Relaxed structures: I4/m Ti5Te4(110) on Fm-3m RbI(100)

3 cells of Ti5Te4(110) on 3 of RbI(100), with [1-11] along [001]; the film is strained by +4.2% and −4.3% in the plane and +0.4% along its normal. The learned potential PET-MAD placed the film on the substrate, for up to three pairs of terminations. DFT then relaxed up to 6 Å on each side of the interface, with the rest of the substrate held and the rest of the film rigid, and the same atoms of each slab alone.

The interface (15 I, 15 Rb, 24 Te and 30 Ti atoms), relaxed in r2SCAN+rVV10:
84
Lattice="5.1726 5.1726 0 -10.3452 5.1726 0 0 0 43.2" pbc="T T F"
I -2.587 2.59 6.75
I 2.586 2.59 6.75
I -2.587 7.763 6.75
Rb 0.001 0.005 6.774
Rb -5.171 5.177 6.774
Rb 0.001 5.177 6.774
I -0.005 0.002 10.42
Rb -2.576 2.596 10.412
Rb 2.597 2.596 10.412
I -5.178 5.175 10.42
I -0.005 5.175 10.42
Rb -2.576 7.769 10.412
Rb 0 0 14.077
I -2.586 2.586 14.077
I 2.586 2.586 14.077
Rb -5.173 5.173 14.077
Rb 0 5.173 14.077
I -2.586 7.759 14.077
Rb -7.768 7.7 17.612
I 0.01 5.21 17.731
I 5.126 5.158 17.719
Rb -2.558 2.616 17.805
I -5.305 4.97 17.771
Rb -2.771 7.61 17.797
I -7.624 7.673 21.065
Rb 0.351 5.152 21.32
Rb 0.009 0.025 21.365
Rb -5.596 4.724 21.504
I -3.166 7.32 21.502
I -2.436 2.872 21.687
Te 0.816 2.9 24.444
Te -7.81 4.724 24.426
Te -0.885 6.281 24.419
Ti -3.443 7.239 24.64
Ti -1.796 3.595 24.691
Ti -0.003 0.307 25.115
Te -4.306 4.589 25.114
Te -6.013 7.989 25.179
Te 2.573 6.205 25.254
Ti -6.355 3.184 26.318
Ti 0.502 4.926 26.429
Ti -8.098 6.696 26.418
Ti -2.259 5.633 26.817
Ti -3.887 8.943 26.849
Ti -0.58 2.315 26.879
Ti -3.285 2.972 27.192
Ti -4.941 6.333 27.224
Ti 3.665 4.596 27.261
Te 1.565 3.301 28.448
Te -7.05 5.008 28.388
Te -0.177 6.769 28.402
Ti -0.988 4.11 29.062
Ti -9.609 5.834 29.062
Ti -2.712 7.558 29.062
Te -1.883 1.444 29.24
Te -3.607 4.893 29.24
Te -5.331 8.341 29.24
Te -0.011 4.639 31.604
Te -8.632 6.363 31.604
Te -1.735 8.087 31.604
Ti -0.908 1.974 31.78
Ti -2.632 5.422 31.78
Ti -4.356 8.871 31.78
Te -3.477 2.778 32.414
Te 3.42 4.502 32.414
Te -5.202 6.226 32.414
Ti 1.339 3.163 33.619
Ti -7.282 4.887 33.619
Ti -0.385 6.611 33.619
Ti 0.324 0.445 33.974
Ti -1.4 3.894 33.974
Ti -3.124 7.342 33.974
Ti -4.151 4.612 34.45
Ti 2.746 6.336 34.45
Ti -5.875 8.06 34.45
Te -6.216 3.268 35.669
Te 0.681 4.992 35.669
Te -7.94 6.716 35.669
Ti -0.193 2.345 35.958
Ti -1.917 5.793 35.958
Ti -3.641 9.242 35.958
Te -2.742 3.178 36.458
Te 4.155 4.902 36.458
Te -4.466 6.626 36.458

The strained slab of I4/m Ti5Te4(110) alone (24 Te and 30 Ti atoms), relaxed in r2SCAN+rVV10:
54
Lattice="5.1726 5.1726 0 -10.3452 5.1726 0 0 0 25.6" pbc="T T F"
Te 0.799 2.893 6.754
Te -7.822 4.617 6.754
Te -0.926 6.341 6.754
Ti -0.024 0.273 7.295
Ti -1.749 3.721 7.295
Ti -3.473 7.169 7.295
Te -4.332 4.538 7.544
Te 2.565 6.262 7.544
Te -6.056 7.986 7.544
Ti -6.389 3.203 8.736
Ti 0.508 4.928 8.736
Ti -8.113 6.652 8.736
Ti -0.539 2.18 9.233
Ti -2.263 5.629 9.233
Ti -3.987 9.077 9.233
Ti -3.271 2.907 9.604
Ti 3.626 4.631 9.604
Ti -4.995 6.355 9.604
Te 1.539 3.297 10.773
Te -7.082 5.021 10.773
Te -0.185 6.745 10.773
Ti -1.011 4.105 11.44
Ti -9.632 5.829 11.44
Ti -2.736 7.554 11.44
Te -1.906 1.44 11.617
Te -3.63 4.888 11.617
Te -5.355 8.336 11.617
Te -0.034 4.634 13.981
Te -8.655 6.358 13.981
Te -1.758 8.082 13.981
Ti -0.931 1.969 14.157
Ti -2.655 5.418 14.157
Ti -4.38 8.866 14.157
Te -3.501 2.773 14.791
Te 3.396 4.497 14.791
Te -5.225 6.222 14.791
Ti 1.316 3.158 15.996
Ti -7.305 4.882 15.996
Ti -0.408 6.606 15.996
Ti 0.3 0.441 16.351
Ti -1.424 3.889 16.351
Ti -3.148 7.337 16.351
Ti -4.174 4.607 16.827
Ti 2.723 6.331 16.827
Ti -5.898 8.055 16.827
Te -6.239 3.263 18.047
Te 0.657 4.987 18.047
Te -7.963 6.712 18.047
Ti -0.216 2.34 18.335
Ti -1.94 5.789 18.335
Ti -3.664 9.237 18.335
Te -2.765 3.173 18.835
Te 4.132 4.897 18.835
Te -4.489 6.622 18.835
